Relaxed surfaces of Cu2HgGeS4 (I-42m)

Miller indices refer to the conventional cell with roughly a = 5.5 Å, c = 10.5 Å. A slab's termination, or an adsorbate's site, needn't be the most stable one. Unless it was free, the lattice is the bulk crystal's, which may come from another functional.

A (001) slab (6 Cu, 3 Ge, 3 Hg and 12 S atoms), relaxed in r2SCAN:
24
Lattice="5.5062 0 0 0 5.5062 0 0 0 29.8853" pbc="T T F"
Cu 0 2.753 8.1
S 1.661 1.444 8.24
S 3.845 4.062 8.24
Hg 0 0 9.595
Ge 2.753 2.753 9.719
S 4.006 1.503 11.113
S 1.5 4.004 11.113
Cu 2.753 0 12.318
Cu 0 2.753 12.316
S 1.24 1.24 13.526
S 4.266 4.266 13.526
Ge 0 0 14.943
Hg 2.753 2.753 14.943
S 4.266 1.24 16.359
S 1.24 4.266 16.359
Cu 2.753 0 17.568
Cu 0 2.753 17.57
S 1.5 1.503 18.773
S 4.006 4.004 18.773
Ge 2.753 2.753 20.166
Hg 0 0 20.29
S 3.845 1.444 21.645
S 1.661 4.062 21.645
Cu 0 2.753 21.785

A (001) slab (6 Cu, 3 Ge, 3 Hg and 12 S atoms), relaxed in r2SCAN with the first 8 atoms held:
24
Lattice="5.5062 0 0 0 5.5062 0 0 0 28.4683" pbc="T T F"
Ge 0 0 12.318
Hg 2.753 2.753 12.318
S 4.267 1.239 13.735
S 1.239 4.267 13.735
Cu 2.753 0 14.943
Cu 0 2.753 14.943
S 1.514 1.514 16.15
S 3.993 3.993 16.15
Hg 0 0 6.886
Ge 2.753 2.753 6.999
S 3.943 1.563 8.531
S 1.563 3.943 8.531
Cu 2.753 0 9.679
Cu 0 2.753 9.679
S 1.242 1.242 10.903
S 4.264 4.264 10.903
Hg 0 0 17.621
Ge 2.753 2.753 17.551
S 3.951 1.555 18.989
S 1.555 3.951 18.989
Cu 2.753 0 20.292
Cu 0 2.753 20.292
S 0.744 0.744 21.18
S 4.762 4.762 21.18

A (101) slab (12 Cu, 6 Ge, 6 Hg and 24 S atoms), relaxed in r2SCAN with the first 18 atoms held:
48
Lattice="6.5349 0 0 -1.8955 9.9875 0 0 0 28.7683" pbc="T T F"
Hg 4.215 1.078 11.946
Hg 0 6.071 11.946
S 1.802 0.53 12.628
S 4.121 5.523 12.628
Cu 0.948 2.595 13.165
Cu 3.267 7.589 13.165
S 5.353 2.218 13.945
S 1.138 7.212 13.945
Ge 4.215 4.113 14.384
Ge 0 9.107 14.384
S 2.033 3.76 14.823
S 4.353 8.754 14.823
Cu 5.163 0.637 15.603
Cu 0.948 5.631 15.603
S 5.353 4.951 16.14
S 1.138 9.945 16.14
Hg 1.895 2.155 16.822
Hg 4.215 7.149 16.822
S 2.102 9.24 7.639
S 0.049 4.502 7.738
Hg 6.118 0.163 8.012
Cu 3.505 1.148 8.745
S 3.282 6.013 8.845
Cu -1.056 6.112 8.828
S 1.296 1.292 9.124
Ge 0.077 3.275 9.465
Ge 2.277 7.837 9.511
S 0.059 7.696 9.94
S 4.439 2.72 9.985
Cu 3.288 4.631 10.646
Cu -0.986 9.58 10.728
S 3.425 8.837 11.222
S 1.193 3.904 11.314
S 6.019 1.629 17.473
S 1.783 6.611 17.531
Cu 5.293 3.725 18.1
Cu 0.959 8.699 18.084
S 3.099 3.335 18.744
S -1.196 8.32 18.826
Ge 1.803 5.11 19.235
Ge 6.201 0.345 19.322
S 3.908 0.062 19.701
S -0.233 4.662 19.902
Cu 4.949 6.42 19.92
Cu 2.372 1.695 20.009
Hg 2.322 7.998 20.78
S 0.571 1.123 21.1
S 3.056 5.799 21.052

A (102) slab (12 Cu, 6 Ge, 6 Hg and 24 S atoms), relaxed in r2SCAN:
48
Lattice="5.5062 0 0 0 15.2138 0 0 0 23.9788" pbc="T T F"
S 1.638 2.125 6.932
S 1.163 5.829 7.014
S 1.235 9.491 7.164
S 1.428 13.138 7.286
Hg 0.299 0.282 7.639
Cu 0.511 3.835 7.705
Ge 0.29 7.667 7.8
Cu 0.243 11.344 7.855
Cu 2.614 1.802 8.953
S 3.868 11.273 9.003
Hg 2.693 5.347 9.063
Cu 2.518 9.398 9.051
Ge 2.687 13.2 9.089
S 4.304 3.455 9.153
S 4.092 7.664 9.17
S 3.919 15.086 9.277
S 1.239 1.761 10.87
Hg 5.456 11.338 11.035
S 1.508 13.324 11.033
Cu 5.471 15.044 11.001
Ge 5.468 3.603 11.089
Cu 5.389 7.403 11.056
S 1.405 9.152 11.062
S 1.172 5.509 11.168
S 3.925 7.348 12.811
Hg 2.703 1.519 12.944
S 4.158 3.705 12.917
Cu 2.636 5.454 12.922
Ge 2.714 9.253 12.89
S 4.261 14.746 12.946
Cu 2.718 13.026 12.978
S 3.992 11.095 13.109
S 1.166 12.984 14.701
S 1.339 5.193 14.809
S 1.55 9.401 14.826
Cu 5.271 3.458 14.927
Hg 5.446 7.509 14.916
Ge 5.441 14.87 14.89
S 1.115 1.584 14.976
Cu 5.368 11.055 15.026
Cu 2.996 1.512 16.124
Ge 3.043 5.189 16.179
Cu 3.264 9.021 16.273
Hg 3.052 12.575 16.339
S 4.182 14.932 16.693
S 3.988 3.365 16.815
S 3.916 7.028 16.965
S 4.391 10.732 17.047
